Relaxed structures: Ag2CdSiS4

In Ag2CdSiS4, one Ag atom in 8 was replaced by V or Nb. All runs used one cell of 32 atoms, in which the atoms and the lattice relaxed.

Ag2CdSiS4 (Pmn21), relaxed in r2SCAN+D3(BJ)-ATM:
{"group": "Pmn2_1", "cell": {"a": 7.601, "b": 7.015, "c": 6.583}, "sites": [["Ag", "4b", 0.2387, 0.826, 0.0003], ["Cd", "2a", 0, 0.6367, 0.4802], ["S", "2a", 0, 0.3178, 0.3054], ["S", "2a", 0, 0.6047, 0.8664], ["S", "4b", 0.227, 0.1704, 0.8793], ["Si", "2a", 0, 0.3224, 0.9827]]}

V substituting for Ag in Ag2CdSiS4 (Pmn21), 1 in 8, spin-polarized, relaxed in r2SCAN:
32
Lattice="0.0364 7.1189 6.5064 0.0321 -7.1519 6.5404 7.5668 0.0202 -6.4833" pbc="T T T"
Ag 5.572 1.211 -3.222
Cd 7.561 -2.594 -3.003
S 5.45 -1.225 -2.493
S 7.561 2.29 -1.995
Ag 1.879 -1.307 0.022
Ag 6.156 -1.086 -0.031
Si 7.596 2.32 0.129
Cd 3.776 2.611 0.126
S 5.861 -5.924 0.805
S 1.762 1.141 0.782
S 5.865 1.286 0.839
S 3.93 -2.161 1.309
Ag 1.982 1.113 3.312
Si 3.758 4.835 3.323
Cd 7.562 -2.606 3.45
Si 3.82 -2.295 3.434
Ag 5.594 1.196 3.354
S 2.041 5.916 4.009
S 3.799 -4.308 4.121
S 5.532 -1.223 4.147
S 3.765 2.849 4.086
S 2.065 -1.271 4.231
S 0.044 -4.922 4.503
Si 0.069 -4.953 6.632
Ag 5.842 -1.288 6.662
V 1.631 -1.153 6.689
Cd 3.908 2.717 6.652
S 1.826 1.236 7.195
S 0.092 -2.948 7.376
S 0.08 4.275 7.413
S 3.7 -2.235 7.719
Ag 2.064 1.177 9.703

V substituting for Ag in Ag2CdSiS4 (Pmn21), 1 in 8, spin-polarized, relaxed in PBEsol:
32
Lattice="0.0804 6.9062 6.5129 -0.0157 -6.932 6.5407 7.5317 0.0655 -6.4886" pbc="T T T"
Ag 5.603 1.232 -3.232
Cd 7.501 -2.451 -3.061
S 5.437 -1.123 -2.396
S 7.558 2.245 -2.012
Ag 1.832 -1.277 0.055
Ag 5.896 -1.166 0.075
Cd 3.785 2.589 0.133
S 1.79 1.133 0.787
S 5.858 1.227 0.819
S 5.823 -5.721 0.851
S 7.575 4.273 0.909
S 3.849 -2.112 1.294
Ag 2.006 1.209 3.247
Ag 5.636 1.215 3.281
Cd 7.556 -2.445 3.411
Si 3.764 -2.212 3.433
Si 3.785 4.728 3.404
S 3.748 -4.219 4.146
S 2.004 -1.144 4.144
S 5.49 -1.138 4.134
S 3.807 2.718 4.122
S 2.06 5.782 4.107
Si 0.037 -4.759 6.625
V 1.779 -1.174 6.551
Ag 5.68 -1.226 6.598
Si 0.059 2.22 6.607
Cd 3.878 2.567 6.651
S 0.177 -2.721 7.349
S 1.829 1.138 7.267
S 3.642 -2.077 7.78
Ag 2.041 1.189 9.727
S 0.072 2.128 11.003

V substituting for Ag in Ag2CdSiS4 (Pmn21), 1 in 8, spin-polarized, relaxed in r2SCAN+D3(BJ)-ATM:
32
Lattice="0.039 7.0896 6.4746 0.0364 -7.1288 6.5154 7.5151 0.0224 -6.4508" pbc="T T T"
Ag 5.523 1.213 -3.209
Cd 7.51 -2.584 -2.972
S 5.415 -1.208 -2.476
S 7.51 2.276 -1.989
Ag 1.859 -1.313 0.015
Ag 6.119 -1.091 -0.032
Si 7.547 2.304 0.131
Cd 3.751 2.597 0.129
S 5.815 -5.911 0.806
S 1.755 1.123 0.779
S 5.821 1.268 0.839
S 3.908 -2.141 1.306
Ag 1.983 1.108 3.294
Ag 5.551 1.193 3.34
Si 3.734 4.821 3.307
Cd 7.511 -2.603 3.441
Si 3.797 -2.279 3.425
S 2.02 5.901 3.986
S 3.773 -4.288 4.11
S 5.504 -1.21 4.138
S 3.741 2.842 4.074
S 2.05 -1.258 4.222
S 0.048 -4.913 4.481
Si 0.073 -4.948 6.605
Ag 5.828 -1.292 6.637
Cd 3.889 2.714 6.627
V 1.625 -1.154 6.669
S 1.828 1.224 7.156
S 0.097 -2.948 7.348
S 0.086 4.248 7.39
S 3.687 -2.231 7.683
Ag 2.065 1.169 9.649

Nb substituting for Ag in Ag2CdSiS4 (Pmn21), 1 in 8, spin-polarized, relaxed in r2SCAN:
32
Lattice="0.0382 7.1825 6.4675 0.045 -7.2451 6.5299 7.5543 0.0274 -6.45" pbc="T T T"
Ag 5.551 1.187 -3.185
Cd 7.54 -2.622 -2.934
S 5.426 -1.246 -2.449
S 7.542 2.307 -1.988
Ag 1.864 -1.335 -0.018
Ag 6.174 -1.062 0.025
Si 7.584 2.373 0.137
Cd 3.754 2.602 0.086
S 5.843 -6.014 0.817
S 1.762 1.115 0.758
S 5.857 1.333 0.85
S 3.936 -2.152 1.293
Ag 1.993 1.121 3.296
Si 3.763 4.857 3.3
Si 3.825 -2.316 3.417
Ag 5.592 1.181 3.364
Cd 7.526 -2.683 3.463
S 2.021 5.952 3.918
S 3.803 -4.342 4.078
S 5.534 -1.245 4.14
S 3.765 2.876 4.071
S 2.065 -1.278 4.213
S 0.058 -4.985 4.488
Si 0.076 -5.065 6.619
Cd 3.952 2.774 6.632
Ag 5.881 -1.311 6.653
Nb 1.63 -1.154 6.735
S 1.854 1.315 7.161
S 0.087 -3.064 7.369
S 0.091 4.319 7.391
S 3.76 -2.342 7.683
Ag 2.068 1.144 9.665

Nb substituting for Ag in Ag2CdSiS4 (Pmn21), 1 in 8, spin-polarized, relaxed in PBEsol:
32
Lattice="0.0182 6.9864 6.4057 0.0586 -7.0825 6.5063 7.5342 0.0263 -6.4113" pbc="T T T"
Ag 5.512 1.206 -3.186
Cd 7.541 -2.548 -2.929
S 5.446 -1.186 -2.425
S 7.506 2.209 -2.014
Ag 6.178 -1.095 -0.013
Ag 1.902 -1.363 0.061
Si 7.53 2.321 0.115
Cd 3.731 2.495 0.06
S 5.82 -5.888 0.846
S 1.75 1.059 0.788
S 5.824 1.239 0.833
S 7.54 4.307 0.906
S 3.974 -2.066 1.278
Ag 1.961 1.106 3.266
Ag 5.653 1.145 3.301
Si 3.755 4.701 3.288
Cd 7.529 -2.621 3.447
Si 3.822 -2.287 3.407
S 3.739 -4.327 4.048
S 3.786 2.699 4.024
S 2.023 5.772 3.986
S 5.54 -1.22 4.132
S 2.059 -1.228 4.225
S 0.106 -4.887 4.452
Si 0.085 -4.955 6.593
Ag 5.73 -1.323 6.595
Cd 3.963 2.695 6.551
Nb 1.664 -1.101 6.682
S 1.85 1.301 7.115
S 0.116 -2.928 7.331
S 3.684 -2.301 7.635
Ag 1.99 0.973 9.535

Nb substituting for Ag in Ag2CdSiS4 (Pmn21), 1 in 8, spin-polarized, relaxed in r2SCAN+D3(BJ)-ATM:
32
Lattice="0.0391 7.1797 6.4176 0.0451 -7.2466 6.4842 7.4886 0.0299 -6.4016" pbc="T T T"
Ag 5.494 1.165 -3.162
Cd 7.472 -2.628 -2.893
S 5.379 -1.241 -2.406
S 7.474 2.302 -1.985
Ag 1.815 -1.328 -0.076
Ag 6.121 -1.068 0.068
Si 7.526 2.359 0.136
Cd 3.723 2.595 0.082
S 1.757 1.093 0.743
S 5.78 -6.026 0.807
S 5.803 1.326 0.851
S 3.882 -2.125 1.276
Ag 1.986 1.102 3.268
Si 3.735 4.862 3.263
Cd 7.432 -2.693 3.442
Si 3.781 -2.294 3.398
Ag 5.495 1.196 3.352
S 1.984 5.97 3.821
S 3.789 -4.32 4.044
S 3.707 2.894 4.05
S 5.484 -1.22 4.113
S 2.03 -1.269 4.215
Si 0.076 -5.082 6.567
Ag 5.9 -1.312 6.606
Cd 3.921 2.793 6.601
Nb 1.629 -1.17 6.743
S 1.857 1.301 7.096
S 0.081 -3.089 7.317
S 0.121 4.296 7.347
S 3.77 -2.35 7.607
Ag 2.087 1.175 9.592
S 0.093 2.181 10.859
